Relaxed surfaces of Nb6Co16Ge7 (Fm-3m)

Miller indices refer to the conventional cell with roughly a = 11.3 Å. A slab's termination, or an adsorbate's site, needn't be the most stable one. Unless it was free, the lattice is the bulk crystal's, which may come from another functional.

A (111) slab (32 Co, 14 Ge and 12 Nb atoms, net moment 2.7 μB), relaxed in r2SCAN with the first 29 atoms held:
58
Lattice="8.0356 0 0 -4.0178 6.959 0 0 0 26.7303" pbc="T T F"
Co 0 1.614 6.241
Co -2.62 6.152 6.241
Co 2.62 6.152 6.241
Co 4.018 2.32 6.494
Nb -1.465 3.794 6.501
Nb 1.465 3.794 6.501
Nb 0 6.33 6.501
Ge 1.998 1.154 7.368
Ge 6.037 1.154 7.368
Ge 4.018 4.652 7.368
Co 0 0 8.32
Co 4.018 0.855 8.581
Co 2.75 3.052 8.581
Co 5.286 3.052 8.581
Nb 0 2.689 8.837
Nb -1.689 5.615 8.837
Nb 1.689 5.615 8.837
Co 1.913 1.105 9.967
Co 6.122 1.105 9.967
Co 4.018 4.75 9.967
Ge 0 0 10.748
Ge 4.018 0 10.748
Co 4.018 2.32 10.662
Ge -2.009 3.48 10.748
Ge 2.009 3.48 10.748
Co 0 4.639 10.834
Co 0 2.209 11.529
Co -2.104 5.854 11.529
Co 2.104 5.854 11.529
Nb 2.38 1.374 12.694
Nb 5.655 1.374 12.694
Nb 4.018 4.211 12.694
Co -1.262 3.911 12.907
Co 1.262 3.911 12.907
Co 0 6.097 12.907
Co 0 0 13.092
Ge 0 2.325 14.049
Ge -2.005 5.797 14.049
Ge 2.005 5.797 14.049
Co 0 4.639 15.024
Co 1.287 0.743 15.158
Co 6.749 0.743 15.158
Co 4.018 5.473 15.158
Nb 4.018 0.463 15.282
Nb 2.41 3.248 15.282
Nb 5.625 3.248 15.282
Co 0 2.428 16.565
Co -1.915 5.745 16.565
Co 1.915 5.745 16.565
Co 0 0 17.069
Co 4.018 2.32 17.101
Ge 1.978 1.142 17.435
Ge 6.057 1.142 17.435
Ge 4.018 4.675 17.435
Ge 0 4.639 17.456
Co -2.007 3.481 17.853
Co 2.007 3.481 17.853
Co 0 6.956 17.853

A (111) slab (32 Co, 14 Ge and 12 Nb atoms, net moment 2.8 μB), relaxed in r2SCAN with the first 29 atoms held:
58
Lattice="8.0356 0 0 -4.0178 6.959 0 0 0 26.7303" pbc="T T F"
Co -2.006 3.481 6.377
Co 2.006 3.481 6.377
Co 0 6.955 6.377
Ge 1.979 1.142 6.8
Ge 6.057 1.142 6.8
Ge 0 4.639 6.786
Ge 4.018 4.674 6.8
Co 4.018 2.32 7.133
Co 0 0 7.166
Co 0 2.428 7.675
Co -1.915 5.745 7.675
Co 1.915 5.745 7.675
Nb 4.018 0.458 8.948
Nb 2.406 3.25 8.948
Nb 5.63 3.25 8.948
Co 1.286 0.743 9.076
Co 6.749 0.743 9.076
Co 4.018 5.474 9.076
Co 0 4.639 9.217
Ge 0 2.32 10.202
Ge -2.009 5.799 10.202
Ge 2.009 5.799 10.202
Co 0 0 11.139
Co -1.269 3.907 11.324
Co 1.269 3.907 11.324
Co 0 6.104 11.324
Nb 2.392 1.381 11.529
Nb 5.644 1.381 11.529
Nb 4.018 4.197 11.529
Co 0 2.201 12.693
Co -2.112 5.859 12.693
Co 2.112 5.859 12.693
Co 0 4.639 13.398
Ge 0 0 13.532
Ge 4.018 0 13.48
Co 4.018 2.32 13.521
Ge -2.009 3.48 13.48
Ge 2.009 3.48 13.48
Co 1.921 1.109 14.292
Co 6.114 1.109 14.292
Co 4.018 4.74 14.292
Nb 0 2.687 15.393
Nb -1.69 5.615 15.393
Nb 1.69 5.615 15.393
Co 4.018 0.859 15.652
Co 2.753 3.05 15.652
Co 5.283 3.05 15.652
Co 0 0 15.935
Ge 1.999 1.154 16.876
Ge 6.036 1.154 16.876
Ge 4.018 4.65 16.876
Co 4.018 2.32 17.742
Nb -1.465 3.794 17.724
Nb 1.465 3.794 17.724
Nb 0 6.331 17.724
Co 0 1.616 18.001
Co -2.618 6.151 18.001
Co 2.618 6.151 18.001

A (111) slab with OH added as an adsorbate (32 Co, 14 Ge, 1 H, 12 Nb and 1 O atoms, net moment 2.1 μB), relaxed in r2SCAN with the first 29 atoms held:
60
Lattice="8.0356 0 0 -4.0178 6.959 0 0 0 26.7303" pbc="T T F"
Co -2.006 3.481 6.377
Co 2.006 3.481 6.377
Co 0 6.955 6.377
Ge 1.979 1.142 6.8
Ge 6.057 1.142 6.8
Ge 0 4.639 6.786
Ge 4.018 4.674 6.8
Co 4.018 2.32 7.133
Co 0 0 7.166
Co 0 2.428 7.675
Co -1.915 5.745 7.675
Co 1.915 5.745 7.675
Nb 4.018 0.458 8.948
Nb 2.406 3.25 8.948
Nb 5.63 3.25 8.948
Co 1.286 0.743 9.076
Co 6.749 0.743 9.076
Co 4.018 5.474 9.076
Co 0 4.639 9.217
Ge 0 2.32 10.202
Ge -2.009 5.799 10.202
Ge 2.009 5.799 10.202
Co 0 0 11.139
Co -1.269 3.907 11.324
Co 1.269 3.907 11.324
Co 0 6.104 11.324
Nb 2.392 1.381 11.529
Nb 5.644 1.381 11.529
Nb 4.018 4.197 11.529
Co 0.002 2.201 12.686
Co -2.111 5.86 12.686
Co 2.11 5.858 12.71
Co -0.01 4.634 13.387
Ge 0.003 0.002 13.536
Co 4.016 2.319 13.543
Ge 2.019 3.501 13.477
Ge 6.02 3.476 13.484
Ge 0.023 6.957 13.478
Co 1.933 1.116 14.275
Co 6.117 1.095 14.3
Co 4.007 4.75 14.301
Nb 0.03 2.675 15.356
Nb -1.686 5.649 15.357
Nb 1.545 5.531 15.519
Co 4.024 0.858 15.647
Co 5.267 3.041 15.649
Co 2.755 3.056 15.647
Co 4.009 6.955 15.942
Ge 2.008 1.159 16.85
Ge 6.048 1.157 16.865
Ge 4.026 4.659 16.867
Nb -1.27 3.905 17.492
Co 3.974 2.293 17.714
Nb 1.579 3.749 17.88
Co -2.56 6.16 17.95
Nb 0.018 6.453 17.881
Co 0.037 1.66 17.951
Co 2.952 6.344 18.151
O 1.424 5.462 19.215
H 1.381 5.436 20.176
